Relaxed structures from a DFT study of N on O's site in amorphous In-Ga-Zn oxide (In:Ga:Zn = 3:1:2)

They can include metastable forms and reference structures, such as a clean host or a free molecule. Learned potentials proposed many of the starting structures, and made any amorphous part.

A periodic cell (Ga12In36NO95Zn24, charge -1), relaxed in HSE06:
168
Lattice="12.9333 0 0 0 12.9333 0 0 0 12.9333" pbc="T T T"
O 7.134 6.728 0.206
O 8.015 4.151 0.297
O 7.104 10.642 0.319
Ga 1.094 4.892 0.497
O 7.587 0.782 0.652
Zn 3.317 2.484 0.654
In 6.113 4.815 0.8
O 10.528 12.766 0.8
O 10.275 2.984 0.942
O 4.312 5.658 1.012
O 12.242 5.052 1.076
In 8.896 11.541 1.092
Zn 11.168 6.684 1.24
O 0.182 0.475 1.266
Zn 8.521 7.715 1.273
Ga 0.046 11.585 1.256
O 1.792 6.483 1.36
O 12.117 8.401 1.426
In 1.272 8.56 1.442
Zn 5.959 9.264 1.356
O 2.018 3.693 1.534
O 9.665 9.634 1.621
O 1.734 10.904 1.951
In 3.629 11.804 1.972
O 3.088 0.943 2.141
O 5.595 12.583 2.116
In 10.83 1.347 2.196
In 8.909 4.237 2.253
O 9.556 6.332 2.285
Ga 7.222 1.01 2.511
O 7.189 8.377 2.628
In 3.154 5.3 2.697
Ga 11.143 9.401 2.68
O 8.747 2.131 2.822
O 4.773 10.058 2.767
O 12.234 10.831 2.812
O 6.884 4.878 2.872
O 8.039 12.178 2.948
In 1.185 1.28 2.975
O 12.452 2.447 3.09
In 12.463 4.466 3.309
Zn 4.118 1.906 3.524
O 6.022 1.967 3.518
O 1.595 8.604 3.501
O 4.282 6.833 3.654
In 6.227 11.282 3.714
O 10.383 4.261 3.799
O 12.117 6.519 3.773
In 6.407 6.771 3.813
O 10.667 0.239 3.955
O 4.09 3.875 3.966
Zn 8.479 8.871 4.04
O 1.455 5.149 4.079
In 3.691 8.734 4.212
In 1.044 10.682 4.152
O 10.438 8.879 4.275
In 10.175 6.299 4.406
O 0.621 12.735 4.503
O 2.389 1.851 4.644
Zn 9.329 2.476 4.662
In 6.183 3.666 4.763
O 3.091 10.639 4.799
In 9.044 12.177 4.83
In 0.814 7.125 4.907
O 8.308 7.063 4.887
O 7.731 10.373 5.02
O 8.023 0.88 5.365
In 2.413 3.786 5.43
O 5.524 8.361 5.382
O 5.479 12.248 5.396
O 6.136 5.618 5.63
In 11.779 0.517 5.711
O 8.174 3.777 5.684
O 0.171 9.771 5.81
Zn 11.186 9.877 5.753
Zn 1.801 0.503 5.938
O 2.588 7.555 5.942
O 10.65 2.201 6.069
Ga 4.111 11.322 6.174
In 4.439 6.601 6.314
O 10.498 11.706 6.292
O 0.529 3.723 6.444
O 10.332 5.859 6.544
O 5.55 2.668 6.564
In 8.044 5.712 6.638
In 6.474 0.837 6.68
In 6.795 9.257 6.747
O 3.522 4.781 6.81
O 12.863 6.811 6.855
O 2.84 12.268 7.012
O 0.243 0.7 7.277
O 3.013 2.166 7.435
In 9.239 2.776 7.42
In 12.078 4.835 7.421
O 4.891 10.255 7.499
Zn 10.975 7.43 7.609
O 10.837 9.312 7.596
O 7.665 7.555 7.686
Zn 0.267 9.934 7.714
Zn 1.052 2.43 7.787
Zn 1.646 7.132 7.784
Ga 4.42 3.448 7.851
O 7.727 10.648 8.007
O 7.988 1.324 8.109
O 4.429 7.509 8.223
In 9.828 11.001 8.217
O 5.3 0.083 8.304
Ga 3.494 0.543 8.275
O 8.46 4.493 8.38
O 5.437 4.867 8.623
O 10.986 3.385 8.705
O 1.607 8.853 8.723
In 3.614 9.312 8.952
O 2.376 5.88 9.094
In 6.071 11.265 9.172
Zn 0.507 12.717 9.185
Ga 4.198 6.028 9.308
O 10.041 6.887 9.29
O 12.72 10.95 9.253
O 12.46 5.685 9.435
Ga 8.29 7.42 9.405
N 2.27 0.445 9.636
O 0.936 3.258 9.557
Zn 9.982 4.84 9.578
O 9.827 12.399 9.615
Zn 6.98 4.346 9.663
O 4.165 2.931 9.816
In 8.178 0.867 10.059
Ga 1.106 5.036 10.088
Zn 12.038 2.532 10.152
O 5.165 9.731 10.298
Zn 2.412 2.279 10.358
O 7.519 6.092 10.484
O 7.79 8.735 10.581
O 2.637 10.595 10.599
O 7.052 2.679 10.697
Zn 11.41 6.781 10.726
O 12.443 0.697 10.811
In 0.75 9.759 10.766
O 7.136 12.092 10.788
O 4.535 6.564 11.006
Ga 5.298 2.43 11.201
O 12.206 8.412 11.175
O 9.634 1.548 11.35
Zn 7.989 10.429 11.371
In 3.1 12.628 11.354
O 4.984 0.642 11.466
O 10.397 5.031 11.504
In 6.209 7.702 11.493
In 10.759 12.66 11.526
O 1.704 5.396 11.793
O 12.687 3.192 12.003
Zn 3.802 9.784 11.992
O 9.741 10.854 12.025
O 2.325 1.531 12.229
Zn 8.659 5.843 12.151
Zn 0.419 1.404 12.474
O 2.098 8.647 12.491
In 3.246 6.829 12.613
In 10.987 9.292 12.589
O 12.609 10.811 12.572
Zn 8.538 2.325 12.727
Ga 11.255 3.959 12.738
O 9.966 7.434 12.721
In 6.045 12.463 12.835
O 5.026 3.128 12.904
O 4.868 8.474 12.932
O 4.034 11.527 12.89
